Relaxed structures from a DFT study of the etch step (*NH)(*O)SiF2 + HCl(g) → (*O)SiClF2···*NH2 (HCl adding across the Si-N back bond; once the site has reacted with 1 HF) on amorphous Si2N2O with 1.7 NH2, 3.4 OH and 3.4 NH per nm²

They can include metastable forms, forms that only their symmetry keeps from distorting, and reference structures, such as a clean host or a free molecule. Many lattices were held, and may come from another functional. Learned potentials proposed many of the starting structures, and made any amorphous part.

A slab (1 Cl, 2 F, 25 H, 38 N, 17 O and 35 Si atoms), relaxed in r2SCAN+rVV10 with the first 43 atoms held:
118
Lattice="10.922 0 0 0.0679 10.7905 0 0 0 25" pbc="T T F"
H 0.708 9.594 6
H 10.115 7.177 6.79
N 0.896 10.101 6.853
H 7.609 5.787 6.981
H 4.85 7.588 7.139
H 3.106 3.447 7.18
H 0.412 4.178 7.151
H 6.426 8.573 7.28
H 3.903 5.499 7.486
H 7.761 3.693 7.649
O 9.733 1.228 7.785
H 4.053 0.94 7.923
N 7.094 8.241 7.956
Si 10.594 10.637 7.956
N 2.712 3.195 8.079
Si 4.576 6.609 8.206
Si 7.427 6.565 8.23
Si 10.137 7.73 8.165
N 9.49 9.339 8.226
N 7.232 0.273 8.261
Si 1.631 9.395 8.302
H 3.095 9.39 8.338
N 7.762 3.069 8.437
Si 1.142 3.917 8.402
H 6.286 0.528 8.525
Si 8.35 1.501 8.583
N 0.922 7.84 8.628
Si 3.59 1.934 8.909
Si 7.85 9.495 8.861
N 6.018 6.035 9.082
N 8.939 6.819 9.06
N 0.775 10.541 9.269
N 3.588 7.161 9.469
O 0.424 2.97 9.571
N 1.164 5.246 9.554
Si 1.85 6.815 9.665
O 4.874 2.335 9.835
O 2.588 1.441 10.069
Si 8.107 3.356 10.133
N 8.503 1.684 10.305
N 9.365 4.446 10.44
Si 9.002 6.091 10.548
Si 0.161 4.258 10.594
Si 1.465 0.432 10.608
N 7.661 9.664 10.613
Si 6.165 5.466 10.725
N 6.689 3.831 10.952
Si 3.842 7.165 11.183
Si 7.773 0.541 11.262
Si 5.57 2.569 11.287
O 10.339 6.615 11.285
N 2.106 7.237 11.349
O 2.452 10.017 11.265
N 7.512 6.333 11.371
O 4.793 5.876 11.494
N 0.448 1.022 11.897
N 6.273 1.115 11.967
O 4.413 8.359 12.13
Si 1.819 8.76 12.061
N 0.153 9.089 12.13
O 4.569 3.368 12.26
N 0.402 4.008 12.334
Si 7.957 9.214 12.322
N 8.812 10.727 12.54
Si 10.418 7.616 12.571
Si 10.474 10.606 12.694
Si 0.84 2.414 12.862
Si 7.965 6.437 13.022
N 8.824 7.921 12.976
N 2.45 2.256 13.329
Si 5.918 0.183 13.447
N 6.624 9.336 13.406
Si 3.706 3.365 13.599
Si 4.026 8.978 13.646
Si 10.651 5.017 13.711
N 8.91 5.151 13.679
N 0.342 6.677 13.718
N 2.356 8.604 13.702
N 4.292 10.693 13.709
O 3.325 4.849 14.149
O 10.899 2.144 14.247
N 6.871 6.494 14.309
O 10.733 10.478 14.346
Si 3.253 1.14 14.407
O 6.609 0.988 14.697
O 6.711 3.708 14.678
Si 1.463 7.535 14.692
N 4.386 2.401 14.844
Si 6.481 8.139 14.754
Si 7.644 5.022 14.939
N 4.809 8.283 14.974
N 0.315 4.524 15.238
H 0.126 9.278 15.191
Si 0.351 0.921 15.252
Si 6.029 2.376 15.328
N 2.025 0.681 15.507
H 10.94 3.644 15.623
H 4.301 7.672 15.596
Si 3.202 5.206 15.724
O 0.575 8.542 15.726
H 0.156 5.244 15.936
N 2.343 6.656 15.86
O 7.312 8.64 16.049
H 2.253 0.066 16.281
F 4.672 5.433 16.298
N 8.091 4.986 16.546
H 8.045 8.149 16.454
H 10.782 8.093 16.529
H 9.585 0.887 16.715
O 10.54 1.004 16.685
F 2.665 4.079 16.688
H 2.147 6.96 16.809
N 6.376 2.323 16.996
H 8.683 5.671 17
H 7.926 4.149 17.087
H 6.341 1.414 17.439
H 5.933 3.011 17.592
Cl 9.867 7.48 17.652

A slab (1 Cl, 2 F, 25 H, 38 N, 17 O and 35 Si atoms), relaxed in r2SCAN+rVV10 with the first 43 atoms held:
118
Lattice="10.922 0 0 0.0679 10.7905 0 0 0 25" pbc="T T F"
H 0.708 9.594 6
H 10.115 7.177 6.79
N 0.896 10.101 6.853
H 7.609 5.787 6.981
H 4.85 7.588 7.139
H 3.106 3.447 7.18
H 0.412 4.178 7.151
H 6.426 8.573 7.28
H 3.903 5.499 7.486
H 7.761 3.693 7.649
O 9.733 1.228 7.785
H 4.053 0.94 7.923
N 7.094 8.241 7.956
Si 10.594 10.637 7.956
N 2.712 3.195 8.079
Si 4.576 6.609 8.206
Si 7.427 6.565 8.23
Si 10.137 7.73 8.165
N 9.49 9.339 8.226
N 7.232 0.273 8.261
Si 1.631 9.395 8.302
H 3.095 9.39 8.338
N 7.762 3.069 8.437
Si 1.142 3.917 8.402
H 6.286 0.528 8.525
Si 8.35 1.501 8.583
N 0.922 7.84 8.628
Si 3.59 1.934 8.909
Si 7.85 9.495 8.861
N 6.018 6.035 9.082
N 8.939 6.819 9.06
N 0.775 10.541 9.269
N 3.588 7.161 9.469
O 0.424 2.97 9.571
N 1.164 5.246 9.554
Si 1.85 6.815 9.665
O 4.874 2.335 9.835
O 2.588 1.441 10.069
Si 8.107 3.356 10.133
N 8.503 1.684 10.305
N 9.365 4.446 10.44
Si 9.002 6.091 10.548
Si 0.161 4.258 10.594
Si 1.465 0.43 10.611
N 7.657 9.668 10.61
Si 6.161 5.464 10.721
N 6.689 3.831 10.952
Si 3.836 7.163 11.188
Si 7.774 0.544 11.264
Si 5.57 2.571 11.286
O 10.336 6.611 11.293
O 2.449 10.012 11.269
N 7.508 6.331 11.359
N 2.103 7.237 11.35
O 4.791 5.875 11.491
N 0.453 1.022 11.904
N 6.276 1.122 11.976
Si 1.808 8.757 12.07
N 0.143 9.088 12.118
O 4.402 8.348 12.152
O 4.573 3.369 12.261
N 0.398 4.008 12.338
Si 7.96 9.215 12.311
N 8.81 10.727 12.539
Si 10.412 7.618 12.577
Si 10.474 10.602 12.703
Si 0.842 2.416 12.871
Si 7.96 6.431 13.004
N 8.812 7.917 12.967
N 2.454 2.268 13.345
Si 5.907 0.18 13.44
N 6.62 9.338 13.389
Si 3.718 3.368 13.605
Si 10.653 5.03 13.715
N 8.906 5.158 13.681
N 0.336 6.688 13.726
N 2.333 8.611 13.718
Si 3.997 8.98 13.657
N 4.285 10.692 13.703
O 3.353 4.856 14.145
O 10.913 2.136 14.26
N 6.829 6.477 14.263
O 10.717 10.462 14.345
Si 3.255 1.141 14.408
O 6.595 0.944 14.729
O 6.794 3.677 14.73
Si 1.423 7.566 14.74
Si 6.464 8.121 14.696
N 4.411 2.395 14.839
Si 7.639 5.057 14.94
N 4.807 8.305 14.988
Si 0.354 0.887 15.243
N 0.314 4.526 15.236
Si 6.049 2.363 15.347
H 10.894 9.121 15.385
N 2.032 0.651 15.499
H 0.101 3.616 15.603
H 4.3 7.677 15.597
Si 3.224 5.228 15.716
O 0.535 8.455 15.833
N 2.368 6.672 15.857
H 0.182 5.223 15.961
O 7.452 8.465 15.957
H 7.471 9.393 16.212
H 2.315 10.731 16.191
F 4.696 5.443 16.288
N 8.027 5.208 16.568
O 10.546 1.005 16.682
H 9.585 1.069 16.69
F 2.682 4.095 16.672
H 2.118 6.907 16.815
H 8.46 6.051 16.922
N 6.411 2.338 17.013
H 8.312 4.398 17.099
H 10.886 7.726 17.084
H 6.242 3.202 17.513
H 6.073 1.561 17.566
Cl 10.618 6.953 18.159

A slab (1 Cl, 2 F, 25 H, 38 N, 17 O and 35 Si atoms), relaxed in r2SCAN+rVV10 with the first 43 atoms held:
118
Lattice="10.922 0 0 0.0679 10.7905 0 0 0 25" pbc="T T F"
H 0.708 9.594 6
H 10.115 7.177 6.79
N 0.896 10.101 6.853
H 7.609 5.787 6.981
H 4.85 7.588 7.139
H 3.106 3.447 7.18
H 0.412 4.178 7.151
H 6.426 8.573 7.28
H 3.903 5.499 7.486
H 7.761 3.693 7.649
O 9.733 1.228 7.785
H 4.053 0.94 7.923
N 7.094 8.241 7.956
Si 10.594 10.637 7.956
N 2.712 3.195 8.079
Si 4.576 6.609 8.206
Si 7.427 6.565 8.23
Si 10.137 7.73 8.165
N 9.49 9.339 8.226
N 7.232 0.273 8.261
Si 1.631 9.395 8.302
H 3.095 9.39 8.338
N 7.762 3.069 8.437
Si 1.142 3.917 8.402
H 6.286 0.528 8.525
Si 8.35 1.501 8.583
N 0.922 7.84 8.628
Si 3.59 1.934 8.909
Si 7.85 9.495 8.861
N 6.018 6.035 9.082
N 8.939 6.819 9.06
N 0.775 10.541 9.269
N 3.588 7.161 9.469
O 0.424 2.97 9.571
N 1.164 5.246 9.554
Si 1.85 6.815 9.665
O 4.874 2.335 9.835
O 2.588 1.441 10.069
Si 8.107 3.356 10.133
N 8.503 1.684 10.305
N 9.365 4.446 10.44
Si 9.002 6.091 10.548
Si 0.161 4.258 10.594
Si 1.466 0.428 10.613
N 7.659 9.664 10.609
Si 6.156 5.461 10.716
N 6.69 3.83 10.952
Si 3.832 7.164 11.19
Si 7.777 0.54 11.26
Si 5.573 2.565 11.283
N 7.504 6.332 11.35
O 10.33 6.605 11.304
O 2.445 10.004 11.267
N 2.1 7.234 11.351
O 4.789 5.874 11.49
N 0.464 1.022 11.914
N 6.275 1.114 11.961
Si 1.8 8.753 12.075
N 0.135 9.083 12.115
O 4.396 8.346 12.161
O 4.59 3.361 12.273
N 0.392 4.007 12.345
Si 7.963 9.216 12.31
N 8.813 10.726 12.536
Si 10.409 7.615 12.587
Si 10.478 10.601 12.709
Si 0.848 2.417 12.884
Si 7.948 6.43 12.99
N 8.804 7.911 12.971
Si 5.904 0.186 13.431
N 2.461 2.29 13.37
N 6.62 9.34 13.384
Si 3.743 3.369 13.622
Si 10.644 5.03 13.727
N 8.887 5.148 13.672
N 0.326 6.686 13.742
N 2.319 8.616 13.724
Si 3.978 8.991 13.659
N 4.281 10.701 13.701
O 3.408 4.873 14.145
N 6.802 6.471 14.242
O 10.923 2.134 14.275
O 10.718 10.456 14.343
Si 3.26 1.15 14.427
O 6.611 0.958 14.696
Si 6.451 8.124 14.678
Si 1.395 7.591 14.771
N 4.429 2.397 14.859
O 6.815 3.696 14.907
Si 7.644 5.084 14.929
N 4.803 8.324 14.989
Si 0.35 0.869 15.25
N 0.164 4.531 15.291
Si 6.059 2.327 15.415
N 2.033 0.647 15.506
H 10.837 9.038 15.531
H 0.311 3.592 15.605
H 4.3 7.723 15.625
Si 3.313 5.274 15.708
N 2.373 6.662 15.848
H 0.594 5.218 15.89
O 0.546 8.407 15.909
O 7.451 8.413 15.948
H 2.314 10.723 16.195
F 4.769 5.52 16.284
H 7.495 9.326 16.25
N 8.185 5.437 16.544
F 2.732 4.128 16.629
H 8.378 6.436 16.641
O 10.55 0.994 16.689
H 9.594 1.116 16.715
H 9.044 4.936 16.769
H 2.189 6.964 16.801
N 6.409 2.155 17.057
H 6.105 1.323 17.542
H 6.358 2.957 17.683
H 7.324 5.169 17.737
Cl 6.631 4.923 18.952

A slab (1 Cl, 2 F, 25 H, 38 N, 17 O and 35 Si atoms), relaxed in r2SCAN+rVV10 with the first 43 atoms held:
118
Lattice="10.922 0 0 0.0679 10.7905 0 0 0 25" pbc="T T F"
H 0.708 9.594 6
H 10.115 7.177 6.79
N 0.896 10.101 6.853
H 7.609 5.787 6.981
H 4.85 7.588 7.139
H 3.106 3.447 7.18
H 0.412 4.178 7.151
H 6.426 8.573 7.28
H 3.903 5.499 7.486
H 7.761 3.693 7.649
O 9.733 1.228 7.785
H 4.053 0.94 7.923
N 7.094 8.241 7.956
Si 10.594 10.637 7.956
N 2.712 3.195 8.079
Si 4.576 6.609 8.206
Si 7.427 6.565 8.23
Si 10.137 7.73 8.165
N 9.49 9.339 8.226
N 7.232 0.273 8.261
Si 1.631 9.395 8.302
H 3.095 9.39 8.338
N 7.762 3.069 8.437
Si 1.142 3.917 8.402
H 6.286 0.528 8.525
Si 8.35 1.501 8.583
N 0.922 7.84 8.628
Si 3.59 1.934 8.909
Si 7.85 9.495 8.861
N 6.018 6.035 9.082
N 8.939 6.819 9.06
N 0.775 10.541 9.269
N 3.588 7.161 9.469
O 0.424 2.97 9.571
N 1.164 5.246 9.554
Si 1.85 6.815 9.665
O 4.874 2.335 9.835
O 2.588 1.441 10.069
Si 8.107 3.356 10.133
N 8.503 1.684 10.305
N 9.365 4.446 10.44
Si 9.002 6.091 10.548
Si 0.161 4.258 10.594
Si 1.465 0.434 10.612
N 7.665 9.662 10.611
Si 6.156 5.457 10.718
N 6.69 3.828 10.953
Si 3.83 7.164 11.193
Si 7.769 0.54 11.26
Si 5.574 2.555 11.287
O 10.338 6.587 11.307
N 2.094 7.24 11.348
O 2.449 10.012 11.256
N 7.506 6.332 11.352
O 4.79 5.875 11.49
N 0.466 1.037 11.917
N 6.266 1.1 11.96
Si 1.797 8.767 12.061
N 0.129 9.1 12.08
O 4.381 8.343 12.168
O 4.587 3.356 12.268
Si 7.958 9.225 12.327
N 0.408 4.006 12.359
N 8.813 10.736 12.536
Si 10.414 7.637 12.559
Si 10.476 10.613 12.703
Si 0.878 2.403 12.906
Si 7.949 6.456 12.99
N 8.82 7.921 12.963
N 2.479 2.287 13.399
N 6.626 9.325 13.402
Si 5.908 0.172 13.456
Si 3.768 3.364 13.635
Si 10.614 5.077 13.611
N 8.89 5.153 13.654
N 0.332 6.687 13.708
N 2.277 8.651 13.712
Si 3.951 8.982 13.664
N 4.282 10.69 13.728
O 3.459 4.891 14.133
O 0.04 2.165 14.322
N 6.844 6.493 14.263
O 10.748 10.483 14.325
Si 3.285 1.142 14.497
O 6.648 0.991 14.668
Si 6.38 8.115 14.723
O 6.779 3.707 14.818
Si 1.378 7.615 14.76
N 4.443 2.403 14.875
Si 7.63 5.071 14.919
N 4.698 8.141 14.926
Si 0.373 0.86 15.285
N 0.052 4.579 15.342
Si 6.073 2.331 15.401
H 0.28 3.589 15.452
H 10.799 9.055 15.517
N 2.04 0.685 15.57
H 0.797 5.165 15.748
Si 3.379 5.351 15.682
N 2.262 6.601 15.833
H 4.454 8.568 15.836
H 10.093 4.774 15.888
O 0.477 8.387 15.878
O 7.168 8.47 16.101
F 4.796 5.568 16.344
H 2.351 0.143 16.378
N 8.346 5.214 16.47
F 2.767 4.16 16.55
H 6.658 9.11 16.646
H 9.553 0.882 16.698
O 10.512 0.97 16.691
H 2.181 6.978 16.775
H 8.383 6.155 16.853
N 6.449 2.246 17.054
H 8.034 4.558 17.178
Cl 4.73 10.267 17.226
H 6.112 1.372 17.466
H 6.106 3.009 17.627

A slab (1 Cl, 2 F, 25 H, 38 N, 17 O and 35 Si atoms), relaxed in r2SCAN+rVV10 with the first 43 atoms held:
118
Lattice="10.922 0 0 0.0679 10.7905 0 0 0 25" pbc="T T F"
H 0.708 9.594 6
H 10.115 7.177 6.79
N 0.896 10.101 6.853
H 7.608 5.787 6.981
H 4.85 7.588 7.139
H 3.106 3.447 7.18
H 0.412 4.178 7.15
H 6.426 8.573 7.28
H 3.903 5.499 7.486
H 7.761 3.693 7.649
O 9.733 1.228 7.785
H 4.053 0.94 7.923
N 7.094 8.241 7.956
Si 10.594 10.637 7.956
N 2.712 3.195 8.079
Si 4.576 6.609 8.206
Si 7.427 6.565 8.23
Si 10.137 7.73 8.165
N 9.49 9.339 8.226
N 7.232 0.273 8.261
Si 1.631 9.395 8.302
H 3.095 9.39 8.338
N 7.762 3.068 8.436
Si 1.142 3.917 8.402
H 6.286 0.528 8.525
Si 8.35 1.5 8.583
N 0.922 7.84 8.628
Si 3.59 1.934 8.909
Si 7.85 9.495 8.861
N 6.018 6.035 9.082
N 8.939 6.819 9.06
N 0.775 10.541 9.269
N 3.588 7.161 9.469
O 0.424 2.97 9.571
N 1.164 5.246 9.554
Si 1.85 6.815 9.665
O 4.874 2.335 9.835
O 2.588 1.441 10.069
Si 8.107 3.356 10.133
N 8.503 1.684 10.304
N 9.365 4.446 10.44
Si 9.002 6.091 10.548
Si 0.161 4.258 10.594
Si 1.464 0.431 10.614
N 7.653 9.672 10.612
Si 6.156 5.46 10.717
N 6.69 3.832 10.953
Si 3.834 7.162 11.189
Si 7.767 0.551 11.269
Si 5.553 2.582 11.301
N 7.506 6.338 11.344
O 10.336 6.598 11.303
N 2.099 7.24 11.346
O 2.446 10.017 11.278
O 4.793 5.878 11.488
N 0.444 1.028 11.908
N 6.277 1.132 11.995
O 4.408 8.348 12.143
Si 1.814 8.757 12.08
N 0.146 9.094 12.124
O 4.563 3.405 12.259
N 0.402 4.001 12.349
Si 7.96 9.22 12.314
N 8.807 10.73 12.54
Si 10.42 7.627 12.576
Si 10.471 10.607 12.711
Si 0.87 2.401 12.878
Si 7.955 6.447 12.978
N 8.818 7.919 12.962
N 2.482 2.262 13.304
N 6.632 9.324 13.405
Si 5.919 0.173 13.461
Si 3.704 3.424 13.62
Si 10.623 5.063 13.613
N 8.901 5.154 13.634
N 0.341 6.669 13.707
N 2.339 8.59 13.718
Si 3.998 8.963 13.656
N 4.302 10.668 13.699
O 3.273 4.852 14.212
N 6.826 6.454 14.232
O 0.066 2.179 14.315
O 10.715 10.497 14.344
Si 3.283 1.142 14.37
O 6.857 3.606 14.66
Si 6.451 8.092 14.693
O 6.613 0.912 14.767
N 4.443 2.379 14.776
Si 1.44 7.536 14.757
Si 7.617 5.016 14.864
N 4.799 8.27 14.987
Si 0.402 0.874 15.259
Si 6.046 2.349 15.33
N 0.028 4.585 15.351
H 10.898 9.04 15.448
N 2.076 0.627 15.468
H 0.351 3.63 15.493
H 4.292 7.601 15.554
H 0.73 5.219 15.763
N 2.321 6.544 15.842
H 10.052 4.716 15.88
Si 3.3 5.118 15.942
F 4.926 5.104 15.948
O 0.56 8.38 15.85
O 7.434 8.369 15.975
H 2.373 10.686 16.134
F 2.467 3.756 16.249
H 7.409 9.263 16.329
N 8.265 5.11 16.443
H 9.651 1.002 16.731
O 10.612 1.002 16.704
H 2.179 6.915 16.78
H 8.307 6.036 16.856
N 6.332 2.411 17.015
H 7.902 4.437 17.111
H 6.212 1.549 17.531
H 5.823 3.142 17.504
Cl 3.473 5.413 18.171
